Relaxed surfaces of RuNbO4 (P21/c)

Miller indices refer to the conventional cell with roughly a = 4.9 Å, b = 4.7 Å, c = 11.6 Å, beta = 91.5°. A slab's termination, or an adsorbate's site, needn't be the most stable one. Unless it was free, the lattice is the bulk crystal's, which may come from another functional.

A (100) slab (8 Nb, 32 O and 8 Ru atoms), relaxed in RPBE:
48
Lattice="4.7499 0 0 0 11.4423 0 0 0 24.1866" pbc="T T F"
O 0.485 3.814 7.262
O 1.89 9.535 7.262
O 1.142 0.921 7.46
O 1.233 6.642 7.46
Nb 0.227 2.232 8.327
Nb 2.148 7.953 8.327
Ru 0.06 5.274 8.472
Ru 2.315 10.995 8.472
O 3.5 1.064 8.973
O 3.625 6.785 8.973
O 3.57 3.813 9.236
O 3.555 9.534 9.236
O 1.247 2.433 9.896
O 1.128 8.154 9.896
O 1.253 5.231 10.011
O 1.122 10.952 10.011
Ru 2.393 0.935 10.714
Ru 4.732 6.656 10.714
Nb 2.576 3.82 10.849
Nb 4.549 9.541 10.849
O 3.555 2.325 11.706
O 3.682 5.155 11.721
O 3.57 8.046 11.706
O 3.442 10.876 11.721
O 1.307 0.842 12.465
O 1.18 3.672 12.481
O 1.068 6.563 12.465
O 1.195 9.393 12.481
Nb 0.201 2.177 13.337
Nb 2.174 7.898 13.337
Ru 0.018 5.062 13.473
Ru 2.357 10.784 13.473
O 3.628 0.766 14.176
O 3.497 6.487 14.176
O 3.622 3.564 14.291
O 3.503 9.285 14.291
O 1.195 2.184 14.951
O 1.18 7.905 14.951
O 1.125 4.933 15.214
O 1.25 10.654 15.214
Ru 2.435 0.723 15.715
Ru 4.69 6.444 15.715
Nb 2.602 3.765 15.86
Nb 4.523 9.487 15.86
O 3.517 5.076 16.727
O 3.608 10.797 16.727
O 2.86 2.183 16.925
O 4.265 7.905 16.925

A (100) slab with H added as an adsorbate (1 H, 16 Nb, 64 O and 16 Ru atoms, net moment 1 μB), relaxed in RPBE with the first 64 atoms held:
97
Lattice="9.4998 0 0 0 11.4423 0 0 0 24.1866" pbc="T T F"
O 0.485 3.814 6.012
O 5.235 3.814 6.012
O 1.89 9.535 6.012
O 6.64 9.535 6.012
O 1.142 0.921 6.21
O 5.892 0.921 6.21
O 1.233 6.642 6.21
O 5.983 6.642 6.21
Nb 0.227 2.232 7.077
Nb 4.976 2.232 7.077
Nb 2.148 7.953 7.077
Nb 6.898 7.953 7.077
Ru 0.06 5.274 7.222
Ru 4.81 5.274 7.222
Ru 2.315 10.995 7.222
Ru 7.065 10.995 7.222
O 3.5 1.064 7.723
O 8.25 1.064 7.723
O 3.625 6.785 7.723
O 8.375 6.785 7.723
O 3.57 3.813 7.986
O 8.319 3.813 7.986
O 3.555 9.534 7.986
O 8.305 9.534 7.986
O 1.247 2.433 8.646
O 5.997 2.433 8.646
O 1.128 8.154 8.646
O 5.878 8.154 8.646
O 1.253 5.231 8.761
O 6.003 5.231 8.761
O 1.122 10.952 8.761
O 5.872 10.952 8.761
Ru 2.393 0.935 9.464
Ru 7.143 0.935 9.464
Ru 4.732 6.656 9.464
Ru 9.481 6.656 9.464
Nb 2.576 3.82 9.599
Nb 7.326 3.82 9.599
Nb 4.549 9.541 9.599
Nb 9.299 9.541 9.599
O 3.555 2.325 10.456
O 8.305 2.325 10.456
O 3.682 5.155 10.471
O 8.432 5.155 10.471
O 3.57 8.046 10.456
O 8.32 8.046 10.456
O 3.442 10.876 10.471
O 8.192 10.876 10.471
O 1.307 0.842 11.215
O 6.057 0.842 11.215
O 1.18 3.672 11.231
O 5.93 3.672 11.231
O 1.068 6.563 11.215
O 5.817 6.563 11.215
O 1.195 9.393 11.231
O 5.945 9.393 11.231
Nb 0.201 2.177 12.087
Nb 4.951 2.177 12.087
Nb 2.174 7.898 12.087
Nb 6.924 7.898 12.087
Ru 0.018 5.062 12.223
Ru 4.768 5.062 12.223
Ru 2.357 10.784 12.223
Ru 7.106 10.784 12.223
O 3.627 0.758 12.928
O 8.379 0.76 12.929
O 3.538 6.501 12.932
O 8.234 6.497 12.924
O 8.377 3.554 13.042
O 3.62 3.579 13.066
O 3.463 9.276 13.107
O 8.242 9.28 13.054
O 1.198 2.188 13.708
O 5.943 2.174 13.693
O 1.172 7.912 13.696
O 5.944 7.956 13.789
O 1.128 4.945 13.95
O 5.875 4.938 14.013
O 1.26 10.664 13.979
O 5.97 10.688 13.966
Ru 7.188 0.734 14.471
Ru 2.43 0.757 14.46
Ru 9.435 6.449 14.463
Nb 2.596 3.793 14.622
Nb 7.336 3.797 14.605
Ru 4.646 6.522 14.565
Nb 4.64 9.326 14.551
Nb 9.282 9.487 14.611
O 3.453 5.138 15.506
O 8.301 5.066 15.49
O 8.364 10.8 15.477
O 3.653 10.84 15.58
O 2.839 2.196 15.702
O 7.545 2.196 15.688
O 9.019 7.91 15.684
O 4.282 8.012 15.855
H 3.822 11.199 16.465

A (100) slab with H added as an adsorbate (1 H, 16 Nb, 64 O and 16 Ru atoms, net moment 1 μB), relaxed in RPBE with the first 64 atoms held:
97
Lattice="9.4998 0 0 0 11.4423 0 0 0 24.1866" pbc="T T F"
O 0.485 3.814 6.012
O 5.235 3.814 6.012
O 1.89 9.535 6.012
O 6.64 9.535 6.012
O 1.142 0.921 6.21
O 5.892 0.921 6.21
O 1.233 6.642 6.21
O 5.983 6.642 6.21
Nb 0.227 2.232 7.077
Nb 4.976 2.232 7.077
Nb 2.148 7.953 7.077
Nb 6.898 7.953 7.077
Ru 0.06 5.274 7.222
Ru 4.81 5.274 7.222
Ru 2.315 10.995 7.222
Ru 7.065 10.995 7.222
O 3.5 1.064 7.723
O 8.25 1.064 7.723
O 3.625 6.785 7.723
O 8.375 6.785 7.723
O 3.57 3.813 7.986
O 8.319 3.813 7.986
O 3.555 9.534 7.986
O 8.305 9.534 7.986
O 1.247 2.433 8.646
O 5.997 2.433 8.646
O 1.128 8.154 8.646
O 5.878 8.154 8.646
O 1.253 5.231 8.761
O 6.003 5.231 8.761
O 1.122 10.952 8.761
O 5.872 10.952 8.761
Ru 2.393 0.935 9.464
Ru 7.143 0.935 9.464
Ru 4.732 6.656 9.464
Ru 9.481 6.656 9.464
Nb 2.576 3.82 9.599
Nb 7.326 3.82 9.599
Nb 4.549 9.541 9.599
Nb 9.299 9.541 9.599
O 3.555 2.325 10.456
O 8.305 2.325 10.456
O 3.682 5.155 10.471
O 8.432 5.155 10.471
O 3.57 8.046 10.456
O 8.32 8.046 10.456
O 3.442 10.876 10.471
O 8.192 10.876 10.471
O 1.307 0.842 11.215
O 6.057 0.842 11.215
O 1.18 3.672 11.231
O 5.93 3.672 11.231
O 1.068 6.563 11.215
O 5.817 6.563 11.215
O 1.195 9.393 11.231
O 5.945 9.393 11.231
Nb 0.201 2.177 12.087
Nb 4.951 2.177 12.087
Nb 2.174 7.898 12.087
Nb 6.924 7.898 12.087
Ru 0.018 5.062 12.223
Ru 4.768 5.062 12.223
Ru 2.357 10.784 12.223
Ru 7.106 10.784 12.223
O 3.688 0.771 12.772
O 8.375 0.759 12.93
O 3.497 6.489 12.927
O 8.244 6.485 12.923
O 3.618 3.583 13.034
O 8.376 3.561 13.04
O 3.498 9.275 13.04
O 8.244 9.276 13.042
O 1.197 2.112 13.693
O 5.959 2.215 13.715
O 1.173 7.899 13.704
O 5.932 7.917 13.708
O 5.888 4.953 13.948
O 1.196 10.631 13.887
O 1.13 4.93 13.951
O 5.979 10.67 13.952
Ru 7.179 0.721 14.46
Ru 4.694 6.449 14.462
Ru 9.433 6.422 14.463
Ru 2.318 0.633 14.573
Nb 7.34 3.741 14.603
Nb 2.63 3.77 14.616
Nb 9.245 9.443 14.622
Nb 4.528 9.473 14.602
O 3.536 5.078 15.488
O 8.263 5.059 15.464
O 3.575 10.751 15.481
O 8.31 10.756 15.456
O 3 2.18 15.563
O 7.616 2.167 15.68
O 4.272 7.896 15.684
O 8.983 7.867 15.686
H 1.349 0.528 15.821
